Relaxed surfaces of Ba4Se3 (R-3m)

Miller indices refer to the conventional cell with roughly a = 4.6 Å, c = 46.2 Å. A slab's termination, or an adsorbate's site, needn't be the most stable one. Unless it was free, the lattice is the bulk crystal's, which may come from another functional.

A (0001) slab (4 Ba and 3 Se atoms), relaxed in r2SCAN+rVV10:
7
Lattice="4.6574 0 0 -2.3287 4.0335 0 0 0 27.226" pbc="T T F"
Ba 0 0 7.937
Se 0 2.689 9.766
Ba 2.329 1.344 11.718
Se 0 0 13.607
Ba 0 2.689 15.496
Se 2.329 1.344 17.446
Ba 0 0 19.275

A (10-17) slab (12 Ba and 9 Se atoms, net moment 0.6 μB), relaxed in r2SCAN+rVV10:
21
Lattice="4.6574 0 0 -2.3287 18.0991 0 0 0 23.6396" pbc="T T F"
Ba 2.329 16.745 8.076
Se 2.329 0.856 8.214
Ba 0 3.176 8.398
Se 2.329 5.464 8.441
Ba 0 7.758 8.589
Se 2.329 10.088 8.665
Ba 0 12.337 8.767
Ba 2.329 0.618 11.496
Se 0 2.943 11.634
Ba 2.329 5.286 11.714
Se 0 7.609 11.828
Ba 2.329 9.933 11.936
Se 0 12.275 12.031
Ba 2.329 14.61 12.123
Ba 0 2.901 14.893
Se 2.329 5.122 14.99
Ba 0 7.462 15.062
Se 2.329 9.749 15.212
Ba 0 12.037 15.257
Se 2.329 14.358 15.428
Ba 0 16.557 15.536

A (10-11) slab (12 Ba and 9 Se atoms), relaxed in r2SCAN+rVV10:
21
Lattice="4.6574 0 0 -2.3287 15.5181 0 0 0 30.8832" pbc="T T F"
Ba 0 9.52 8.285
Se 2.329 11.484 9.219
Ba 0 13.498 10.393
Se 2.329 15.5 11.456
Ba 2.329 9.804 12.055
Ba 2.329 1.957 12.615
Se 0 11.799 13.158
Se 0 3.972 13.769
Ba 2.329 13.861 14.294
Ba 2.329 5.917 14.801
Se 2.329 0.34 15.441
Ba 0 10.28 16.082
Ba 0 2.336 16.588
Se 2.329 12.226 17.113
Se 2.329 4.399 17.725
Ba 0 14.24 18.267
Ba 0 6.394 18.826
Se 0 0.697 19.426
Ba 2.329 2.698 20.488
Se 0 4.713 21.661
Ba 2.329 6.676 22.598

A (1 0 -1 10) slab (16 Ba and 12 Se atoms, net moment 0.5 μB), relaxed in r2SCAN+rVV10:
28
Lattice="4.6574 0 0 0 20.4882 0 0 0 26.3415" pbc="T T F"
Ba 0 4.161 7.975
Se 2.329 1.941 8.152
Ba 0 20.094 8.461
Se 2.329 17.805 8.672
Ba 0 15.537 8.989
Se 2.329 13.204 9.18
Ba 0 10.999 9.381
Ba 2.329 6.971 10.899
Se 0 4.649 11.128
Ba 2.329 2.302 11.428
Se 0 20.475 11.651
Ba 2.329 18.158 11.933
Se 0 15.825 12.208
Ba 2.329 13.507 12.46
Ba 0 9.627 13.877
Se 2.329 7.3 14.163
Ba 0 4.971 14.419
Se 2.329 2.653 14.702
Ba 0 0.341 14.923
Se 2.329 18.48 15.222
Ba 0 16.192 15.466
Ba 2.329 12.094 16.937
Se 0 9.912 17.186
Ba 2.329 7.579 17.375
Se 0 5.312 17.685
Ba 2.329 3.025 17.893
Se 0 0.69 18.2
Ba 2.329 18.96 18.382

A (13-41) slab (40 Ba and 30 Se atoms, net moment 3.4 μB), relaxed in r2SCAN+rVV10:
70
Lattice="16.7926 0 0 7.1046 15.4642 0 0 0 30.6141" pbc="T T F"
Ba 19.524 9.776 8.274
Se 21.994 11.571 8.951
Ba 15.053 9.415 9.536
Ba 7.693 13.541 9.664
Se 17.497 11.46 9.955
Se 10.234 15.333 10.431
Ba 10.522 9.645 10.493
Ba 20.032 13.412 10.746
Se 13.073 11.362 11.073
Ba 5.621 1.782 11.17
Ba 5.787 9.662 11.392
Se 22.578 15.313 11.41
Se 8.156 3.634 11.899
Ba 15.595 13.261 11.876
Se 8.409 11.485 12.033
Ba 1.237 1.708 12.215
Ba 18.183 9.53 12.526
Ba 10.541 5.557 12.563
Se 18.105 15.224 12.566
Ba 11.042 13.344 12.834
Se 3.786 3.592 12.966
Ba 13.551 1.64 13.326
Se 20.694 11.455 13.286
Se 13.588 15.241 13.544
Ba 6.312 5.504 13.62
Ba 13.574 9.503 13.716
Ba 6.47 13.394 13.998
Se 16.06 3.56 14.089
Ba 9.028 1.687 14.304
Se 16.193 11.382 14.378
Ba 18.58 5.428 14.689
Ba 9.092 9.55 14.681
Se 9.056 15.231 14.747
Se 11.598 3.664 15.032
Ba 18.717 13.364 15.139
Ba 4.519 1.658 15.482
Se 11.653 11.348 15.635
Ba 14.2 5.498 15.897
Ba 4.646 9.626 15.921
Se 21.292 15.261 15.872
Se 7.05 3.639 16.233
Ba 14.218 13.32 16.335
Se 7.186 11.469 16.484
Ba 16.773 1.655 16.605
Ba 9.63 5.555 16.901
Ba 16.942 9.512 16.982
Se 16.757 15.24 17.096
Se 2.551 3.597 17.311
Ba 9.695 13.387 17.297
Se 19.467 11.429 17.657
Ba 12.198 1.658 17.802
Ba 5.067 5.523 18.048
Ba 12.736 9.442 18.086
Se 12.25 15.276 18.062
Ba 22.02 13.319 18.393
Se 14.8 3.532 18.573
Se 15.109 11.381 18.735
Ba 7.651 1.774 18.753
Ba 17.405 5.407 19.194
Se 7.774 15.193 19.19
Se 10.19 3.708 19.531
Ba 17.631 13.221 19.464
Ba 3.207 1.654 19.847
Ba 12.763 5.425 20.137
Se 20.125 15.138 20.2
Se 5.748 3.611 20.641
Ba 15.558 1.486 20.94
Ba 8.18 5.677 21.042
Se 18.024 3.481 21.641
Ba 3.699 5.276 22.314

A (31-42) slab (40 Ba and 30 Se atoms), relaxed in r2SCAN+rVV10:
70
Lattice="15.6918 0 0 -2.7647 16.5635 0 0 0 29.7754" pbc="T T F"
Ba 8.854 6.522 8.243
Se 11.067 4.413 8.768
Ba 8.073 11.089 9.255
Ba 13.465 2.294 9.365
Se 10.309 8.876 9.726
Se 0.035 0.117 10
Ba 7.304 15.416 10.403
Ba 12.653 6.668 10.462
Ba -0.388 14.545 10.638
Se 9.576 13.273 10.919
Se -0.705 4.483 11.011
Ba 9.415 3.5 11.333
Se 1.886 12.388 11.278
Ba 11.908 11.06 11.579
Ba 1.614 2.294 11.704
Se 11.711 1.232 11.835
Ba 4.18 10.325 11.778
Se -1.43 8.9 12.145
Se 3.935 0.106 12.321
Ba 8.6 7.948 12.414
Ba 11.292 15.58 12.528
Ba 0.879 6.692 12.788
Ba 3.535 14.527 12.926
Se 10.961 5.74 13.078
Se -2.084 13.379 13.13
Se 3.256 4.548 13.442
Ba 7.889 12.422 13.631
Ba 13.335 3.524 13.701
Ba 0.262 11.188 13.773
Ba 5.565 2.341 13.946
Se 10.263 10.182 14.143
Se -0.027 1.307 14.343
Se 2.65 8.97 14.363
Ba 10.065 0.357 14.64
Ba 12.646 8.005 14.809
Ba -0.437 15.648 14.962
Ba 4.907 6.733 15.134
Se -0.691 5.783 15.429
Se 9.559 14.682 15.413
Se 1.946 13.471 15.631
Ba 9.407 4.75 15.829
Ba 11.948 12.465 15.999
Ba 1.638 3.566 16.072
Ba 4.32 11.233 16.145
Se 11.717 2.542 16.331
Se -1.399 10.274 16.642
Se 4.011 1.35 16.694
Ba 8.675 9.129 16.843
Ba 14.095 0.398 16.984
Ba 0.918 8.073 17.246
Ba 3.608 15.705 17.36
Se 11.039 6.985 17.451
Se -2.054 14.754 17.626
Se 3.262 5.858 17.939
Ba 8.032 13.327 17.999
Ba 13.36 4.797 18.068
Ba 0.299 12.593 18.193
Ba 5.556 3.588 18.443
Se 10.325 11.265 18.496
Se -0.014 2.607 18.761
Se 2.632 10.381 18.855
Ba 12.598 9.108 19.134
Ba 2.319 0.422 19.31
Ba 4.906 8.236 19.369
Se -0.754 6.973 19.772
Se 1.896 14.776 20.048
Ba 1.508 4.797 20.41
Ba 4.134 12.567 20.519
Se 3.903 2.676 21.007
Ba 6.114 0.565 21.534

A (12-32) slab (28 Ba and 21 Se atoms, net moment 0.3 μB), relaxed in r2SCAN+rVV10:
49
Lattice="12.3224 0 0 -5.281 15.4931 0 0 0 28.7193" pbc="T T F"
Ba -1.49 9.551 8.314
Se 0.989 11.371 8.753
Ba 3.508 13.369 9.328
Ba 6.341 9.471 9.653
Se 6.097 15.179 9.922
Se -3.388 11.202 10.157
Ba 1.571 1.601 10.571
Ba -0.784 13.095 10.815
Se 4.168 3.401 11.138
Ba 1.837 9.362 11.072
Se 1.78 15.009 11.343
Se 4.466 11.246 11.538
Ba 6.572 5.335 11.69
Ba 9.661 1.369 11.997
Ba 7.103 13.108 12.174
Se -0.11 3.287 12.627
Ba -2.585 9.172 12.615
Se -2.636 14.98 12.768
Ba 2.472 5.181 13.119
Se 0.04 11.09 13.154
Ba 5.253 1.364 13.363
Ba 2.651 13.01 13.758
Se 7.854 3.316 13.97
Ba 5.311 9.169 14.016
Se 5.277 14.873 14.357
Ba 10.496 5.115 14.672
Se 7.967 10.944 14.74
Ba 0.855 1.245 14.954
Ba -1.741 12.89 15.349
Se 3.46 3.179 15.56
Ba 1.012 9.092 15.586
Se 0.867 14.776 15.944
Ba 6.084 5.061 16.126
Se 3.614 10.967 16.095
Ba 8.738 1.147 16.532
Ba 6.169 12.884 16.718
Ba -3.048 8.944 16.997
Se -0.953 3.023 17.17
Se -3.552 14.745 17.365
Se -0.656 10.88 17.598
Ba 1.674 4.865 17.688
Ba 4.295 1.154 17.894
Ba 1.938 12.661 18.147
Se 6.913 3.045 18.561
Se 4.457 14.574 18.793
Ba 9.494 4.815 19.031
Ba 0 0.877 19.382
Se 2.53 2.858 19.986
Ba 5.02 4.666 20.432

A (20-25) slab (24 Ba and 18 Se atoms, net moment 2.4 μB), relaxed in r2SCAN+rVV10 with the first 24 atoms held:
42
Lattice="4.6574 0 0 -2.3287 31.6418 0 0 0 31.1087" pbc="T T F"
Se 0 18.848 12.443
Se 0 30.777 12.601
Se 2.329 11.061 12.76
Ba 2.329 20.981 13.355
Ba 0 1.291 13.509
Ba 0 13.259 13.658
Ba 0 25.209 13.812
Se 2.329 3.455 14.414
Se 2.329 15.385 14.572
Se 2.329 27.311 14.731
Ba 0 5.589 15.326
Ba 0 17.54 15.479
Ba 0 29.508 15.629
Ba 2.329 9.816 15.783
Se 2.329 19.705 16.385
Se 2.329 31.634 16.543
Se 0 11.918 16.702
Ba 0 21.838 17.297
Ba 2.329 2.148 17.45
Ba 2.329 14.115 17.6
Ba 2.329 26.066 17.753
Se 0 4.312 18.355
Se 0 16.242 18.513
Se 0 28.167 18.672
Ba 2.329 8.404 8.037
Se 0 10.424 8.808
Ba 2.329 12.513 9.829
Ba 2.329 24.505 10.149
Se 0 14.601 10.671
Se 0 26.544 10.783
Ba 2.329 16.721 11.605
Ba 0 8.99 11.773
Ba 2.329 28.676 11.794
Ba 2.329 6.449 19.237
Ba 2.329 18.339 19.331
Ba 2.329 30.314 19.512
Se 0 20.468 20.312
Se 2.329 0.79 20.438
Ba 2.329 22.526 20.981
Ba 0 2.893 21.27
Se 2.329 5.01 22.246
Ba 0 7.018 23.012

A (2 1 -3 10) slab (32 Ba and 24 Se atoms), relaxed in r2SCAN+rVV10:
56
Lattice="12.3224 0 0 1.7603 16.2735 0 0 0 26.6093" pbc="T T F"
Ba 11.88 5.337 7.95
Se 9.442 3.45 8.069
Ba 6.845 1.559 8.237
Se 6.104 15.832 8.336
Ba 3.512 13.924 8.524
Ba 10.896 9.978 8.708
Se 13.345 11.926 8.716
Ba 7.824 5.834 9.351
Se 5.202 3.919 9.517
Ba 2.644 1.864 9.68
Se 1.81 16.196 9.824
Se 8.998 12.207 10.032
Ba 11.562 14.22 9.986
Ba 6.424 10.366 10.288
Se 0.81 4.421 10.731
Ba 3.448 6.349 10.701
Ba 10.521 2.395 10.948
Se 7.909 0.446 11.053
Ba 7.11 14.708 11.205
Se 4.482 12.745 11.355
Ba 1.838 10.812 11.604
Ba 11.363 6.904 12.187
Se 8.754 4.905 12.313
Ba 6.155 2.903 12.488
Se 3.544 0.925 12.615
Ba 2.702 15.231 12.796
Se 12.388 13.268 12.949
Ba 9.772 11.262 13.042
Ba 6.95 7.388 13.573
Se 4.335 5.381 13.665
Ba 1.697 3.42 13.817
Se 11.417 1.451 13.997
Ba 10.566 15.746 14.125
Se 7.966 13.744 14.3
Ba 5.357 11.748 14.426
Ba 2.564 7.839 15.007
Se 12.24 5.906 15.258
Ba 9.612 3.943 15.407
Se 7.053 1.93 15.56
Ba 6.201 16.255 15.664
Ba 13.275 12.302 15.914
Se 3.589 14.23 15.882
Ba 10.297 8.284 16.326
Ba 5.16 4.429 16.628
Se 7.723 6.442 16.581
Se 2.589 2.453 16.788
Ba 12.316 0.512 16.932
Se 11.518 14.731 17.096
Ba 8.898 12.815 17.262
Se 3.377 6.723 17.897
Ba 5.825 8.672 17.904
Ba 0.887 4.725 18.088
Se 10.617 2.819 18.276
Ba 8.116 0.818 18.376
Se 7.279 15.2 18.543
Ba 4.84 13.315 18.664

A (10-14) slab (12 Ba and 9 Se atoms, net moment 0.3 μB), relaxed in r2SCAN+rVV10:
21
Lattice="4.6574 0 0 0 16.3684 0 0 0 27.2841" pbc="T T F"
Ba 0 5.863 8.129
Se 2.329 7.956 8.634
Ba 0 10.178 9.355
Se 2.329 12.371 9.88
Ba 0 14.578 10.519
Se 2.329 0.436 11.108
Ba 0 2.616 11.628
Ba 2.329 6.947 11.804
Se 0 9.184 12.442
Ba 2.329 11.469 13.037
Se 0 13.715 13.646
Ba 2.329 15.963 14.251
Se 0 1.873 14.865
Ba 2.329 4.107 15.468
Ba 0 8.454 15.678
Se 2.329 10.615 16.181
Ba 0 12.851 16.767
Se 2.329 15.05 17.413
Ba 0 0.876 17.943
Se 2.329 3.107 18.649
Ba 0 5.213 19.099

A (31-45) slab (40 Ba and 30 Se atoms, net moment 0.2 μB), relaxed in r2SCAN+rVV10:
70
Lattice="15.6918 0 0 2.0735 16.6641 0 0 0 28.8701" pbc="T T F"
Ba 11.069 11.472 8.006
Se 12.515 8.811 8.601
Ba 14.197 6.079 9.086
Ba 11.492 15.982 9.236
Se 15.773 3.348 9.581
Se 13.104 13.266 9.569
Ba 1.763 0.647 10.081
Ba 14.779 10.494 10.174
Ba 10.039 3.737 10.391
Se 16.405 7.733 10.578
Se 5.436 14.585 10.567
Se 11.614 1.018 10.738
Ba 7.122 11.997 10.964
Ba 2.345 4.974 11.139
Ba 10.776 8.392 11.25
Ba 15.356 14.911 11.29
Se 3.988 2.231 11.62
Se 12.353 5.545 11.677
Se 17.046 12.174 11.721
Ba 7.728 16.169 12.067
Ba 14.03 2.747 12.225
Ba 2.968 9.39 12.236
Ba 11.364 12.837 12.386
Se 4.652 6.652 12.736
Se 17.752 16.647 12.693
Se 13.044 10.054 12.878
Ba 6.298 3.894 13.15
Ba 3.726 13.874 13.196
Ba 14.724 7.255 13.381
Ba 9.994 0.675 13.591
Se 5.427 11.064 13.632
Se 0.679 4.467 13.889
Se 13.713 14.516 13.978
Ba 7.024 8.261 14.212
Ba 2.348 1.673 14.382
Ba 15.414 11.735 14.489
Ba 10.735 5.144 14.657
Se 6.125 15.556 14.895
Se 1.392 8.944 14.98
Se 12.334 2.343 15.246
Ba 7.767 12.731 15.276
Ba 3.039 6.157 15.488
Ba 11.458 9.499 15.72
Ba 16.11 16.2 15.674
Se 4.713 3.361 15.999
Se 13.111 6.754 16.134
Se 2.083 13.428 16.181
Ba 6.395 0.585 16.475
Ba 14.798 4.02 16.631
Ba 3.73 10.665 16.647
Ba 12.107 13.897 16.799
Se 0.716 1.237 17.153
Se 5.406 7.866 17.194
Se 13.767 11.176 17.247
Ba 6.989 5.023 17.623
Ba 4.48 15.165 17.583
Ba 15.417 8.436 17.73
Ba 10.653 1.438 17.927
Se 6.151 12.394 18.134
Se 1.356 5.679 18.293
Se 14.386 15.496 18.299
Ba 7.723 9.671 18.474
Ba 2.981 2.919 18.7
Ba 15.992 12.764 18.787
Se 4.661 0.151 19.3
Se 1.985 10.066 19.29
Ba 8.351 14.104 19.612
Ba 3.563 7.335 19.785
Se 5.247 4.603 20.272
Ba 6.704 1.948 20.851

A (12-38) slab (28 Ba and 21 Se atoms, net moment 1.4 μB), relaxed in r2SCAN+rVV10 with the first 29 atoms held:
49
Lattice="12.3224 0 0 3.5207 15.9853 0 0 0 30.5009" pbc="T T F"
Ba 4.401 6.202 12.323
Se 8.802 12.101 12.298
Ba 14.083 10.02 12.802
Se 6.161 15.94 12.782
Se 7.041 7.87 13.287
Ba 11.442 13.822 13.276
Ba 5.281 1.654 13.755
Ba 12.322 5.814 13.798
Se 4.401 11.713 13.772
Ba 9.682 9.633 14.276
Se 14.083 15.552 14.257
Se 2.641 7.482 14.762
Ba 7.041 13.434 14.751
Ba 0.88 1.267 15.229
Se 12.322 11.325 15.247
Ba 7.922 5.426 15.272
Se 9.682 15.164 15.731
Ba 5.281 9.245 15.751
Se 10.562 7.095 16.236
Ba 14.963 13.047 16.225
Ba 8.802 0.879 16.703
Ba 3.521 5.038 16.746
Se 7.922 10.938 16.721
Ba 13.203 8.857 17.225
Se 5.281 14.777 17.205
Se 6.161 6.707 17.71
Ba 10.562 12.659 17.699
Ba 4.401 0.491 18.178
Se 3.521 10.55 18.196
Ba 5.461 7.583 8.13
Se 8.024 9.057 9.076
Ba 13.467 6.92 9.594
Ba 10.571 10.867 10.039
Se 3.624 8.688 10.387
Ba 8.73 6.564 10.9
Se 13.179 12.534 10.982
Ba 6.247 10.365 11.419
Se 11.45 8.264 11.728
Ba 3.462 14.27 11.976
Ba 8.865 8.388 18.519
Se 13.179 14.396 18.79
Ba 6.076 12.297 19.077
Se 11.458 10.127 19.515
Ba 0.067 0.115 19.579
Se 8.694 13.981 20.105
Ba 14.07 11.793 20.462
Ba 11.163 15.745 20.91
Se 4.295 13.603 21.413
Ba 6.853 15.086 22.366

A (21-31) slab (28 Ba and 21 Se atoms), relaxed in r2SCAN+rVV10:
49
Lattice="12.3224 0 0 2.6405 15.4681 0 0 0 27.6141" pbc="T T F"
Ba 7.252 9.996 8.016
Se 9.777 11.708 8.512
Ba 12.328 13.667 8.946
Se 12.262 0.05 9.371
Ba 2.926 9.72 9.634
Ba 2.443 2.017 9.849
Se 5.444 11.594 9.98
Se 4.994 3.882 10.273
Ba 8.023 13.563 10.46
Ba 7.408 5.814 10.626
Se 7.95 0.021 10.805
Ba 10.634 9.81 10.943
Ba 10.541 1.912 11.288
Se 13.308 11.683 11.287
Se 0.752 3.873 11.725
Ba 3.585 13.642 11.8
Ba 3.309 5.829 12.134
Se 3.512 0.124 12.239
Ba 6.247 9.751 12.598
Ba 6.123 2.047 12.655
Se 8.869 11.724 12.912
Se 8.731 4.033 13.059
Ba 11.482 13.673 13.357
Ba 11.375 5.903 13.573
Se 11.441 0.148 13.806
Ba 1.827 9.861 14.042
Ba 1.72 2.091 14.257
Se 4.47 11.731 14.555
Se 4.333 4.039 14.701
Ba 6.954 6.013 15.015
Ba 7.078 13.717 14.958
Se 7.049 0.172 15.374
Ba 9.893 9.935 15.48
Ba 9.616 2.121 15.814
Se 12.449 11.892 15.889
Se 12.215 4.08 16.327
Ba 2.66 13.854 16.325
Ba 2.566 5.956 16.668
Se 2.611 0.275 16.808
Ba 5.79 9.95 16.989
Ba 5.178 2.201 17.152
Se 8.206 11.881 17.34
Se 7.757 4.169 17.633
Ba 10.758 13.747 17.765
Ba 10.275 6.043 17.981
Se 10.621 0.248 18.242
Ba 0.874 2.097 18.668
Se 3.426 4.059 19.099
Ba 5.949 5.777 19.587

A (31-48) slab (40 Ba and 30 Se atoms, net moment 0.1 μB), relaxed in r2SCAN+rVV10:
70
Lattice="16.7926 0 0 -6.4587 15.7449 0 0 0 27.9146" pbc="T T F"
Ba 13.103 8.742 8.038
Se -1.269 10.618 8.424
Ba 1.248 12.622 8.781
Se 3.772 14.56 9.145
Ba 8.543 8.716 9.233
Se 11.038 10.679 9.408
Ba 12.708 0.835 9.504
Se 15.232 2.819 9.84
Ba -3.208 12.723 9.876
Ba 0.883 4.733 10.149
Se -0.664 14.707 10.14
Ba 4.041 8.809 10.356
Ba 8.329 0.954 10.563
Se 6.588 10.766 10.59
Se 10.861 2.953 10.891
Ba 9.128 12.807 10.998
Ba 13.348 4.972 11.185
Ba -0.588 9.103 11.158
Se -5.158 14.867 11.282
Se 2.014 11.053 11.498
Ba 3.875 1.108 11.649
Ba 4.585 13.067 11.888
Se 6.375 3.145 12.022
Se 7.121 15.087 12.225
Ba 8.902 5.128 12.262
Ba 11.689 9.238 12.34
Ba 16.121 1.362 12.593
Se -2.549 11.251 12.703
Se 1.904 3.418 12.908
Ba 0.026 13.3 13.043
Ba 4.489 5.418 13.383
Se 2.591 15.307 13.416
Ba 7.137 9.398 13.547
Ba 11.61 1.592 13.763
Se 9.734 11.441 13.809
Se 14.173 3.667 14.112
Ba -4.504 13.516 14.15
Ba -0.015 5.693 14.377
Ba 2.639 9.684 14.539
Se -1.946 15.544 14.499
Ba 7.078 1.809 14.869
Se 5.207 11.686 15.013
Se 9.654 3.847 15.221
Ba 7.775 13.741 15.319
Ba 12.201 5.863 15.567
Se 16.774 0.017 15.693
Ba -1.789 9.982 15.656
Se 0.732 11.952 15.884
Ba 2.518 2.035 16.028
Ba 3.23 13.997 16.263
Se 5.082 4.05 16.428
Se 12.262 0.236 16.634
Ba 7.687 5.998 16.741
Ba 10.542 10.138 16.742
Ba 14.765 2.295 16.923
Se -3.758 12.143 17.019
Se 0.514 4.338 17.339
Ba -1.224 14.149 17.346
Ba 3.058 6.291 17.564
Se 7.765 0.392 17.771
Ba 6.196 10.383 17.782
Ba 10.309 2.376 18.042
Se 8.655 12.281 18.077
Ba -5.605 14.265 18.408
Se 12.848 4.43 18.507
Ba -1.458 6.397 18.658
Se 3.329 0.534 18.77
Ba 5.854 2.477 19.134
Se 8.364 4.481 19.487
Ba 10.772 6.366 19.867

A (12-35) slab (28 Ba and 21 Se atoms, net moment 1.7 μB), relaxed in r2SCAN+rVV10 with the first 25 atoms held:
49
Lattice="12.3224 0 0 -0.8802 15.6671 0 0 0 29.6876" pbc="T T F"
Ba 0.88 8.058 12.413
Ba 10.562 11.905 12.53
Ba 8.802 0.067 12.645
Ba 6.161 3.913 12.762
Se 3.521 9.81 13.216
Se 0.88 13.682 13.337
Se 11.442 1.882 13.458
Ba 8.802 7.811 13.917
Ba 6.161 11.658 14.035
Ba 3.521 15.487 14.149
Ba 1.76 3.666 14.266
Se 11.442 9.563 14.72
Se 8.802 13.434 14.842
Se 7.041 1.635 14.962
Ba 4.401 7.564 15.422
Ba 1.76 11.411 15.539
Ba 11.442 15.24 15.653
Ba 9.682 3.419 15.77
Se 7.041 9.315 16.224
Se 4.401 13.187 16.346
Se 2.641 1.388 16.467
Ba 0 7.317 16.926
Ba 9.682 11.164 17.043
Ba 7.041 14.993 17.158
Ba 5.281 3.171 17.275
Ba 1.941 9.008 8.155
Se 4.498 10.66 8.872
Ba 9.916 8.377 9.719
Ba 7.075 12.493 9.684
Se 0.062 10.335 10.252
Se 9.673 14.258 10.484
Ba 5.259 8.351 10.908
Ba 2.724 12.103 11.119
Ba 0.821 0.395 11.323
Se 7.947 10.083 11.636
Se 5.328 13.905 11.864
Se 3.508 2.15 12.138
Se 2.65 9.074 17.535
Se -0.048 12.984 17.822
Se 10.526 1.142 18.064
Ba 5.343 10.818 18.359
Ba 2.56 14.779 18.566
Ba 0.901 2.899 18.755
Se 7.924 12.628 19.2
Se 6.098 0.905 19.426
Ba 8.582 2.863 19.984
Ba 10.527 14.399 20.001
Se 1.663 0.571 20.793
Ba 4.213 2.215 21.536

A (21-34) slab (28 Ba and 21 Se atoms, net moment 0.1 μB), relaxed in r2SCAN+rVV10:
49
Lattice="12.3224 0 0 -1.7603 15.5928 0 0 0 26.4025" pbc="T T F"
Ba 3.756 9.368 8.05
Se 6.236 11.202 8.308
Ba 8.796 13.168 8.545
Se -0.943 15.059 8.79
Ba 3.315 1.469 9.079
Se 5.906 3.367 9.285
Ba 8.392 5.242 9.493
Ba -0.645 9.244 9.599
Se 1.909 11.186 9.777
Ba 4.487 13.188 10.087
Se 7.061 15.159 10.225
Ba 11.419 1.504 10.515
Se 1.628 3.508 10.772
Ba 4.181 5.464 10.922
Ba 7.134 9.533 10.888
Se 9.787 11.436 11.084
Ba 0.063 13.414 11.377
Se 2.623 15.412 11.641
Ba 6.997 1.755 11.862
Se 9.605 3.763 12.089
Ba -0.083 5.722 12.461
Ba 2.705 9.631 12.581
Se 5.345 11.616 12.729
Ba 7.967 13.614 12.937
Se 0 0.001 13.203
Ba 2.597 1.982 13.463
Se 5.227 3.975 13.674
Ba 7.867 5.948 13.834
Ba 10.666 9.868 13.943
Se 0.962 11.826 14.32
Ba 3.565 13.833 14.54
Se 7.937 0.177 14.765
Ba 10.496 2.175 15.03
Se 0.769 4.153 15.327
Ba 3.421 6.058 15.496
Ba 6.381 10.128 15.483
Se 8.935 12.075 15.619
Ba -0.858 14.086 15.886
Se 3.5 0.429 16.174
Ba 6.073 2.401 16.319
Se 8.655 4.405 16.646
Ba 11.208 6.348 16.8
Ba 2.149 10.352 16.928
Se 4.649 12.21 17.117
Ba 7.246 14.113 17.319
Se 11.501 0.523 17.616
Ba 1.762 2.419 17.856
Se 4.315 4.388 18.087
Ba 6.78 6.232 18.335

A (13-47) slab (40 Ba and 30 Se atoms, net moment 1.9 μB), relaxed in r2SCAN+rVV10 with the first 45 atoms held:
70
Lattice="15.6918 0 0 0.6912 16.7784 0 0 0 30.9391" pbc="T T F"
Ba 0.265 4.514 12.109
Ba 11.985 2.092 12.212
Se 14.302 11.693 12.158
Se 10.288 9.272 12.254
Ba 8.687 16.449 12.312
Ba 4.253 11.46 13.111
Se 1.929 1.86 13.164
Ba 15.957 9.039 13.212
Ba 11.985 6.617 13.315
Se 14.302 16.218 13.261
Ba 7.996 4.196 13.415
Se 10.288 13.797 13.357
Ba 4.253 15.985 14.215
Se 1.929 6.385 14.267
Ba 15.957 13.564 14.315
Se 13.611 3.964 14.364
Ba 11.985 11.142 14.418
Se 9.597 1.544 14.46
Ba 7.996 8.72 14.518
Ba 3.561 3.732 15.318
Ba 15.265 1.31 15.418
Se 1.929 10.91 15.37
Se 13.611 8.489 15.467
Ba 11.985 15.667 15.521
Se 9.597 6.069 15.563
Ba 7.996 13.245 15.621
Ba 3.561 8.257 16.421
Ba 15.265 5.835 16.521
Se 1.929 15.435 16.474
Ba 11.294 3.413 16.624
Se 13.611 13.014 16.57
Ba 7.305 0.992 16.725
Se 9.597 10.594 16.666
Ba 3.561 12.782 17.524
Se 1.237 3.181 17.577
Ba 15.265 10.36 17.624
Se 12.92 0.761 17.673
Ba 11.294 7.938 17.727
Ba 7.305 5.517 17.828
Se 9.597 15.119 17.769
Ba 2.87 0.528 18.627
Se 1.237 7.706 18.68
Ba 15.265 14.885 18.727
Se 12.92 5.286 18.776
Ba 11.294 12.463 18.83
Ba 9.709 14.985 8.139
Se 11.117 12.424 9.137
Ba 8.669 2.759 9.248
Se 10.389 0.211 10.095
Ba 12.765 9.834 10.189
Ba 8.511 7.285 10.456
Se 10.272 4.714 11.164
Se 14.353 7.195 11.196
Ba 8.76 11.978 11.199
Ba 12.772 14.341 11.211
Se 2.833 13.926 12.479
Se 8.88 2.848 18.687
Ba 10.487 0.148 19.736
Ba 14.607 2.688 19.729
Ba 2.862 5.005 19.682
Se 12.935 9.796 19.895
Se 1.201 12.252 19.851
Ba 2.774 9.589 20.743
Ba 14.583 7.094 20.845
Se 12.856 14.332 20.846
Se 0.529 0.057 20.852
Se 0.549 4.52 21.795
Ba 14.419 11.804 21.836
Ba 2.833 14.292 21.775
Ba 2.03 1.992 22.787
